Relaxed surfaces of TlInB2O6 (R-3)

Miller indices refer to the conventional cell with roughly a = 4.9 Å, c = 15.8 Å. A slab's termination, or an adsorbate's site, needn't be the most stable one. Unless it was free, the lattice is the bulk crystal's, which may come from another functional.

A (10-14) slab (8 B, 4 In, 24 O and 4 Tl atoms), relaxed in r2SCAN+rVV10:
40
Lattice="4.9024 0 0 0 7.7098 0 0 0 24.7435" pbc="T T F"
O 0.804 3.198 7.242
O 4.18 6.998 7.213
B 4.817 0.245 7.936
O 1.304 0.334 7.917
O 3.579 4.027 7.955
B 0.069 4.054 7.968
In 2.379 2.228 8.132
Tl 2.483 6.068 8.096
O 4.109 1.149 8.741
O 0.68 5.013 8.818
O 1.788 2.498 10.154
O 3.201 6.361 10.222
Tl 4.859 1.426 10.898
B 2.448 3.411 10.947
O 3.825 3.44 10.933
In 0.027 5.294 10.89
O 1.08 7.182 10.895
B 2.455 7.222 10.986
O 1.735 4.29 11.719
O 3.07 0.428 11.804
O 4.283 5.64 12.939
O 0.716 1.778 13.025
O 3.529 2.628 13.81
B 0.003 2.657 13.796
Tl 2.495 4.642 13.845
O 1.371 6.596 13.848
B 4.898 6.556 13.758
In 2.424 0.774 13.853
O 4.153 7.417 14.522
O 0.663 3.57 14.59
O 1.771 1.055 15.925
O 3.244 4.918 16.003
Tl 4.871 0 16.648
In 0.072 3.839 16.612
B 2.382 2.014 16.776
O 3.775 2.04 16.789
O 1.147 5.734 16.826
B 2.537 5.823 16.807
O 1.647 2.87 17.501
O 3.174 6.779 17.53

A (01-12) slab (6 B, 3 In, 18 O and 3 Tl atoms), relaxed in r2SCAN+rVV10:
30
Lattice="4.9024 0 0 0 5.9504 0 0 0 27.7153" pbc="T T F"
O 1.203 5.127 8.533
B 4.835 5.054 8.904
O 3.959 0.219 9.064
O 4.169 3.872 9.29
Tl 4.855 1.909 10.069
In 2.463 4.889 10.126
O 1.821 2.898 10.826
O 0.875 0.052 11.147
O 3.579 5.39 11.931
B 2.442 2.399 11.97
O 3.817 2.411 12.009
B 0.05 5.388 12.046
O 1.731 1.913 13.034
O 0.647 4.752 13.117
In 0 2.867 13.858
Tl 2.451 5.842 13.858
O 4.256 0.982 14.599
O 3.171 3.822 14.682
B 4.852 0.346 15.669
O 1.086 3.324 15.707
B 2.461 3.335 15.745
O 1.324 0.344 15.784
O 4.028 5.683 16.569
O 3.081 2.837 16.889
In 2.44 0.845 17.589
Tl 0.047 3.825 17.646
O 0.733 1.863 18.425
O 0.943 5.516 18.651
B 0.067 0.681 18.812
O 3.7 0.607 19.182

A (10-17) slab (24 B, 12 In, 72 O and 12 Tl atoms), relaxed in r2SCAN+rVV10:
120
Lattice="9.8047 0 0 -2.4512 11.2041 0 0 0 26.3428" pbc="T T F"
O 5.796 0.581 7.203
O 0.834 0.691 7.231
O 3.534 1.168 7.184
B 4.888 1.477 7.544
B 0.01 1.63 7.74
O 8.494 1.58 7.887
Tl 2.66 3 7.855
O 6.556 8.083 8.073
O 4.98 2.722 8.161
O 0.593 2.883 8.209
O 1.72 8.121 8.174
In -0.134 10.958 8.27
In 4.891 11.163 8.346
O -1.18 9.162 8.501
B 7.231 9.13 8.599
O 3.748 9.3 8.645
B 2.363 9.217 8.664
O 3.306 4.677 9.071
O 8.076 4.546 9.195
O 6.581 10.181 9.237
O 1.64 10.278 9.219
Tl 0.034 7.431 9.29
Tl 4.913 7.488 9.276
O 1.112 5.471 9.615
O 5.986 5.547 9.69
B 2.469 5.607 9.656
B 7.38 5.569 9.673
O 1.782 0.766 10.106
In -0.11 3.707 10.123
In 5.023 3.699 10.093
O 6.687 0.767 10.208
O 7.994 6.713 10.229
O 3.084 6.683 10.26
O 3.784 1.934 10.618
B 2.411 1.866 10.656
B 7.347 1.853 10.734
O 8.718 1.882 10.78
O 1.68 2.93 11.116
O 6.628 2.912 11.226
Tl 2.401 11.201 11.191
Tl 7.318 11.161 11.181
O 0.736 8.284 11.254
O 5.61 8.253 11.277
O -1.377 9.27 11.682
B -0.002 9.325 11.749
O 3.515 9.282 11.699
B 4.89 9.312 11.765
O 4.274 4.532 12.007
O -0.652 4.537 12.086
In 7.373 7.437 12.173
In 2.478 7.458 12.193
O 0.614 10.434 12.28
O 5.533 10.4 12.299
B -0.005 5.611 12.645
B 4.905 5.587 12.626
O 1.374 5.666 12.627
O 6.284 5.643 12.692
O 0.73 0.871 13.135
O 5.636 0.906 13.144
Tl 2.444 3.757 13.114
Tl 7.361 3.751 13.229
O -0.73 6.637 13.208
O 4.169 6.601 13.198
O 8.431 1.842 13.716
B 0.005 1.897 13.698
O 3.521 1.864 13.65
B 4.9 1.92 13.717
O 1.82 8.312 14.043
O 6.74 8.278 14.062
In 7.327 0.049 14.15
In 2.432 0.07 14.17
O 0.652 2.97 14.257
O 5.53 2.975 14.336
B 2.463 9.4 14.578
O 3.838 9.429 14.644
B 7.355 9.387 14.594
O -1.075 9.442 14.661
O 3.177 4.596 15.117
O 6.618 10.428 15.089
O 1.743 10.458 15.066
O 8.125 4.578 15.227
Tl 4.952 7.511 15.152
Tl 0.035 7.551 15.162
O 1.087 5.626 15.562
B 2.458 5.655 15.609
O 6.021 5.573 15.725
B 7.394 5.642 15.687
O 1.811 0.795 16.114
O 6.72 0.825 16.082
O 3.118 6.741 16.135
In 0.11 3.801 16.22
O 8.022 6.741 16.237
In 4.782 3.809 16.25
B 2.425 1.939 16.669
B 7.336 1.9 16.687
O 3.819 1.961 16.653
O 8.692 2.036 16.728
Tl 4.892 0.02 17.067
Tl 9.77 0.077 17.053
O 1.729 2.962 17.148
O 5.714 8.433 17.124
O 0.772 8.531 17.106
O 6.499 2.83 17.272
O 3.606 9.412 17.697
B 4.991 9.495 17.679
B 0.123 9.582 17.744
O -1.271 9.55 17.841
In 2.462 7.549 17.997
O -0.593 4.624 18.134
In 7.487 7.753 18.073
O 4.825 4.785 18.182
O 5.633 10.591 18.169
O 0.797 10.629 18.27
Tl 7.145 4.508 18.488
O 1.311 5.927 18.455
B -0.01 5.878 18.603
B 4.916 6.03 18.799
O -0.834 6.817 19.112
O 4.009 6.927 19.14
O 6.271 6.34 19.159

A (10-14) slab (12 B, 6 In, 36 O and 6 Tl atoms), relaxed in r2SCAN+rVV10 with the first 20 atoms held:
60
Lattice="4.9024 0 0 0 7.7098 0 0 0 30.5081" pbc="T T F"
O 0.733 1.79 13.045
O 4.261 5.647 12.965
In 2.451 0.738 13.813
B 0 2.644 13.836
O 3.528 2.606 13.8
Tl 2.451 4.593 13.813
B 0 6.541 13.79
O 1.375 6.579 13.826
O 4.17 7.395 14.581
O 0.642 3.538 14.661
O 1.809 1.055 15.847
O 3.184 4.907 15.927
Tl 0 0 16.695
B 2.451 1.949 16.672
O 3.826 1.987 16.709
In 0 3.855 16.695
O 1.077 5.723 16.682
B 2.451 5.761 16.718
O 1.718 2.803 17.463
O 3.093 6.655 17.543
O 4.18 6.995 7.223
O 0.811 3.197 7.251
B 4.819 0.241 7.947
O 1.307 0.326 7.92
B 0.073 4.05 7.979
O 3.582 4.019 7.958
In 2.386 2.217 8.128
Tl 2.481 6.055 8.094
O 4.116 1.146 8.754
O 0.678 5.009 8.832
O 1.796 2.491 10.149
O 3.191 6.347 10.219
Tl 4.872 1.444 10.917
B 2.447 3.41 10.937
O 3.822 3.449 10.934
In 0.015 5.308 10.909
O 1.079 7.19 10.894
B 2.454 7.218 10.974
O 1.721 4.284 11.705
O 3.082 0.424 11.786
O 4.272 4.169 18.723
O 0.73 0.309 18.803
B 4.9 5.084 19.534
O 3.532 1.143 19.574
B 0.004 1.183 19.571
Tl 2.482 3.149 19.591
O 1.372 5.112 19.614
In 2.436 6.994 19.599
O 4.163 5.955 20.289
O 0.656 2.102 20.36
O 1.773 7.293 21.676
O 3.238 3.447 21.754
In 0.065 2.376 22.381
Tl 4.873 6.247 22.414
B 2.378 0.543 22.529
O 3.771 0.574 22.55
O 1.145 4.266 22.589
B 2.535 4.352 22.561
O 1.64 1.395 23.257
O 3.174 5.308 23.285
